Relaxed structures from a DFT study of anatase TiO2 with 1 Si for Ti in 8 formula units; (001) film at +2% biaxial strain

They can include metastable forms, forms that only their symmetry keeps from distorting, and reference structures, such as a clean host or a free molecule. Many lattices were held, and may come from another functional. Learned potentials proposed many of the starting structures, and made any amorphous part.

A crystal, started in the anatase structure (Ti7SiO16), relaxed in PBEsol while clamped as a (001) film:
{"group": "P-42m", "cell": {"a": 5.378, "c": 9.246}, "sites": [["O", "2g", 0, 0, 0.1907], ["O", "2h", 0.5, 0.5, 0.2068], ["O", "4m", 0, 0.5, 0.2869], ["O", "4n", 0.2408, 0.2408, 0.0311], ["O", "4n", 0.2477, 0.2477, 0.458], ["Si", "1a", 0, 0, 0], ["Ti", "1d", 0.5, 0.5, 0], ["Ti", "2f", 0, 0.5, 0.5], ["Ti", "4n", 0.2485, 0.2485, 0.2441]]}

A crystal, started in the anatase structure (Ti7SiO16), relaxed in r2SCAN+rVV10 while clamped as a (001) film:
{"group": "P-42m", "cell": {"a": 5.382, "c": 9.219}, "sites": [["O", "2g", 0, 0, 0.1905], ["O", "2h", 0.5, 0.5, 0.2071], ["O", "4m", 0, 0.5, 0.2862], ["O", "4n", 0.2403, 0.2403, 0.0302], ["O", "4n", 0.2477, 0.2477, 0.4583], ["Si", "1a", 0, 0, 0], ["Ti", "1d", 0.5, 0.5, 0], ["Ti", "2f", 0, 0.5, 0.5], ["Ti", "4n", 0.2481, 0.2481, 0.2436]]}

A crystal, started in the anatase structure (Ti7SiO16), relaxed in LDA while clamped as a (001) film:
{"group": "P-42m", "cell": {"a": 5.338, "c": 9.162}, "sites": [["O", "2g", 0, 0, 0.1915], ["O", "2h", 0.5, 0.5, 0.2074], ["O", "4m", 0, 0.5, 0.2865], ["O", "4n", 0.2409, 0.2409, 0.0306], ["O", "4n", 0.2477, 0.2477, 0.4586], ["Si", "1a", 0, 0, 0], ["Ti", "1d", 0.5, 0.5, 0], ["Ti", "2f", 0, 0.5, 0.5], ["Ti", "4n", 0.2485, 0.2485, 0.2443]]}
